Relaxed structures from a DFT study of CNH adsorbed on Ni/Si-terminated NiSi(111)

They can include metastable forms and reference structures, such as a clean host or a free molecule. Learned potentials proposed many of the starting structures, and made any amorphous part.

A slab (CHNNi42Si48), relaxed in rev-vdW-DF2 with the first 51 atoms held:
93
Lattice="12.2077 0 0 -3.6401 9.4845 0 0 0 22.5" pbc="T T F"
Si 10.925 0.632 6
Si 5.643 3.794 6
Si 0.36 6.955 6
Ni 10.224 2.833 6.214
Ni 4.942 5.995 6.214
Ni -0.341 9.156 6.214
Si 5.426 0.475 6.349
Si 0.144 3.637 6.349
Si 7.069 6.798 6.349
Si 1.746 1.488 6.425
Si 8.671 4.65 6.425
Si 3.389 7.811 6.425
Ni 3.874 2.291 6.56
Ni -1.409 5.453 6.56
Ni 5.516 8.614 6.56
Si 8.455 1.331 6.774
Si 3.172 4.492 6.774
Si -2.11 7.654 6.774
Ni 6.365 2.25 7.511
Ni 1.083 5.412 7.511
Ni 8.008 8.573 7.511
Ni -0.119 1.743 7.78
Ni 6.806 4.905 7.78
Ni 1.523 8.066 7.78
Si 9.998 2.662 8.517
Si 4.716 5.824 8.517
Si -0.567 8.985 8.517
Ni 2.372 1.702 8.731
Ni 9.297 4.863 8.731
Ni 4.015 8.025 8.731
Si 6.102 0.357 8.942
Si 4.499 2.505 8.866
Si 0.82 3.518 8.942
Si -0.783 5.667 8.866
Si 7.745 6.68 8.942
Si 6.142 8.828 8.866
Ni 8.229 1.16 9.077
Ni 2.947 4.321 9.077
Ni -2.336 7.483 9.077
Si 0.603 0.2 9.291
Si 7.528 3.361 9.291
Si 2.246 6.522 9.291
Ni 10.721 1.119 10.028
Ni 5.438 4.28 10.028
Ni 0.156 7.441 10.028
Ni 4.236 0.612 10.297
Ni -1.046 3.773 10.297
Ni 5.879 6.934 10.297
Si 2.147 1.531 11.033
Si 9.072 4.692 11.033
Si 3.789 7.854 11.033
Ni 8.367 6.876 11.22
Ni 6.695 0.568 11.3
Ni 1.413 3.736 11.313
Si 8.861 1.322 11.421
Si 5.194 2.399 11.381
Si 3.578 4.522 11.415
Si -1.701 7.679 11.422
Si -0.128 5.547 11.479
Ni 2.028 6.311 11.539
Si 6.818 8.684 11.509
Ni 0.381 -0.001 11.569
Ni 7.343 3.172 11.561
Si -0.314 2.206 11.795
Si 6.603 5.387 11.8
Si 1.307 8.521 11.813
Ni 9.795 3.135 12.529
Ni -0.813 9.47 12.576
Ni 3.336 2.588 12.686
Ni 4.422 6.267 12.69
Ni -2.01 5.783 12.857
Ni 4.918 8.908 12.864
Ni 5.834 2.448 13.547
Si 8.181 6.621 13.618
Si 6.519 0.217 13.681
Ni 0.453 5.714 13.691
Ni 7.364 8.867 13.737
Si 1.223 3.455 13.802
Si 0.925 0.144 13.947
Si 7.903 3.22 13.924
Si 2.506 6.664 13.852
Si 9.487 1.234 14.024
Ni -0.531 1.901 13.994
Si 4.321 4.232 14.039
Ni 6.438 5.009 13.995
Si -1.142 7.589 14.031
Ni 1.006 8.316 14.037
Si 4.099 1.059 14.278
Si -1.13 4.113 14.255
Si 5.862 7.239 14.287
C 2.861 3.172 14.646
N 3.185 2.019 15.438
H 3.197 2.092 16.454

A slab (CHNNi42Si48), relaxed in rev-vdW-DF2 with the first 51 atoms held:
93
Lattice="12.2077 0 0 -3.6401 9.4845 0 0 0 22.5" pbc="T T F"
Si 10.925 0.632 6
Si 5.643 3.794 6
Si 0.36 6.955 6
Ni 10.224 2.833 6.214
Ni 4.942 5.995 6.214
Ni -0.341 9.156 6.214
Si 5.426 0.475 6.349
Si 0.144 3.637 6.349
Si 7.069 6.798 6.349
Si 1.746 1.488 6.425
Si 8.671 4.65 6.425
Si 3.389 7.811 6.425
Ni 3.874 2.291 6.56
Ni -1.409 5.453 6.56
Ni 5.516 8.614 6.56
Si 8.455 1.331 6.774
Si 3.172 4.492 6.774
Si -2.11 7.654 6.774
Ni 6.365 2.25 7.511
Ni 1.083 5.412 7.511
Ni 8.008 8.573 7.511
Ni -0.119 1.743 7.78
Ni 6.806 4.905 7.78
Ni 1.523 8.066 7.78
Si 9.998 2.662 8.517
Si 4.716 5.824 8.517
Si -0.567 8.985 8.517
Ni 2.372 1.702 8.731
Ni 9.297 4.863 8.731
Ni 4.015 8.025 8.731
Si 6.102 0.357 8.942
Si 4.499 2.505 8.866
Si 0.82 3.518 8.942
Si -0.783 5.667 8.866
Si 7.745 6.68 8.942
Si 6.142 8.828 8.866
Ni 8.229 1.16 9.077
Ni 2.947 4.321 9.077
Ni -2.336 7.483 9.077
Si 0.603 0.2 9.291
Si 7.528 3.361 9.291
Si 2.246 6.522 9.291
Ni 10.721 1.119 10.028
Ni 5.438 4.28 10.028
Ni 0.156 7.441 10.028
Ni 4.236 0.612 10.297
Ni -1.046 3.773 10.297
Ni 5.879 6.934 10.297
Si 2.147 1.531 11.033
Si 9.072 4.692 11.033
Si 3.789 7.854 11.033
Ni 8.368 6.884 11.227
Ni 6.717 0.57 11.276
Ni 1.429 3.708 11.259
Si 8.864 1.352 11.421
Si 3.57 4.506 11.415
Si -1.708 7.645 11.409
Si 5.161 2.379 11.461
Si -0.119 5.53 11.494
Si 6.824 8.691 11.493
Ni 0.392 0.02 11.576
Ni 7.294 3.171 11.583
Ni 2.025 6.311 11.567
Si -0.338 2.228 11.827
Si 6.608 5.392 11.79
Si 1.367 8.534 11.795
Ni -0.72 9.412 12.449
Ni 9.757 3.16 12.544
Ni 4.485 6.304 12.567
Ni 3.249 2.531 12.822
Ni -1.99 5.796 12.879
Ni 4.954 8.943 12.865
Si 1.278 3.495 13.644
Si 8.183 6.58 13.623
Si 6.549 0.256 13.674
Ni 5.711 2.487 13.688
Ni 0.457 5.692 13.745
Ni 7.403 8.876 13.727
Si 0.997 0.085 13.869
Si 7.849 3.203 13.936
Si 2.583 6.458 13.913
Ni -0.558 1.917 14.049
Si 4.218 4.376 13.996
Ni 6.416 5.02 13.977
Si -1.083 7.625 14.027
Ni 1.104 8.251 14.012
Si 9.487 1.251 14.07
Si 5.867 7.245 14.247
Si -1.153 4.114 14.276
Si 4.143 0.983 14.373
C 1.895 1.758 14.376
N 2.833 1.592 15.469
H 2.491 1.017 16.248

A slab (CHNNi42Si48), relaxed in rev-vdW-DF2 with the first 51 atoms held:
93
Lattice="12.2077 0 0 -3.6401 9.4845 0 0 0 22.5" pbc="T T F"
Si 10.925 0.632 6
Si 5.643 3.794 6
Si 0.36 6.955 6
Ni 10.224 2.833 6.214
Ni 4.942 5.995 6.214
Ni -0.341 9.156 6.214
Si 5.426 0.475 6.349
Si 0.144 3.637 6.349
Si 7.069 6.798 6.349
Si 1.746 1.488 6.425
Si 8.671 4.65 6.425
Si 3.389 7.811 6.425
Ni 3.874 2.291 6.56
Ni -1.409 5.453 6.56
Ni 5.516 8.614 6.56
Si 8.455 1.331 6.774
Si 3.172 4.492 6.774
Si -2.11 7.654 6.774
Ni 6.365 2.25 7.511
Ni 1.083 5.412 7.511
Ni 8.008 8.573 7.511
Ni -0.119 1.743 7.78
Ni 6.806 4.905 7.78
Ni 1.523 8.066 7.78
Si 9.998 2.662 8.517
Si 4.716 5.824 8.517
Si -0.567 8.985 8.517
Ni 2.372 1.702 8.731
Ni 9.297 4.863 8.731
Ni 4.015 8.025 8.731
Si 6.102 0.357 8.942
Si 4.499 2.505 8.866
Si 0.82 3.518 8.942
Si -0.783 5.667 8.866
Si 7.745 6.68 8.942
Si 6.142 8.828 8.866
Ni 8.229 1.16 9.077
Ni 2.947 4.321 9.077
Ni -2.336 7.483 9.077
Si 0.603 0.2 9.291
Si 7.528 3.361 9.291
Si 2.246 6.522 9.291
Ni 10.721 1.119 10.028
Ni 5.438 4.28 10.028
Ni 0.156 7.441 10.028
Ni 4.236 0.612 10.297
Ni -1.046 3.773 10.297
Ni 5.879 6.934 10.297
Si 2.147 1.531 11.033
Si 9.072 4.692 11.033
Si 3.789 7.854 11.033
Ni 6.732 0.562 11.214
Ni 1.438 3.739 11.248
Ni 8.36 6.871 11.232
Si 8.859 1.361 11.425
Si 3.581 4.518 11.409
Si -1.709 7.662 11.407
Si 5.18 2.363 11.478
Si -0.106 5.551 11.463
Si 6.811 8.687 11.473
Ni 7.312 3.174 11.594
Ni 2.026 6.337 11.591
Ni -3.242 9.481 11.573
Si -0.294 2.221 11.735
Si 6.578 5.396 11.795
Si 1.354 8.562 11.795
Ni -0.757 9.446 12.505
Ni 9.769 3.137 12.62
Ni 4.46 6.317 12.561
Ni 3.295 2.608 12.83
Ni -1.999 5.777 12.819
Ni 4.938 8.973 12.882
Si 6.561 0.331 13.64
Si 8.164 6.525 13.629
Ni 5.673 2.55 13.726
Si 1.316 3.491 13.663
Ni 0.439 5.687 13.725
Ni 7.433 8.794 13.704
Ni -0.236 1.754 13.873
Si 9.719 1.135 13.971
Si 7.68 3.46 13.978
Si 4.12 4.407 14.037
Ni 6.267 5.13 14.001
Si 2.568 6.395 13.966
Si -1.02 7.527 14.011
Ni 1.159 8.192 13.983
Si -2.618 9.354 13.956
Si 4.194 0.895 14.241
Si -1.07 4.104 14.198
Si 5.808 7.309 14.265
C 9.206 2.77 14.713
N 10.185 3.468 15.515
H 9.867 3.916 16.375
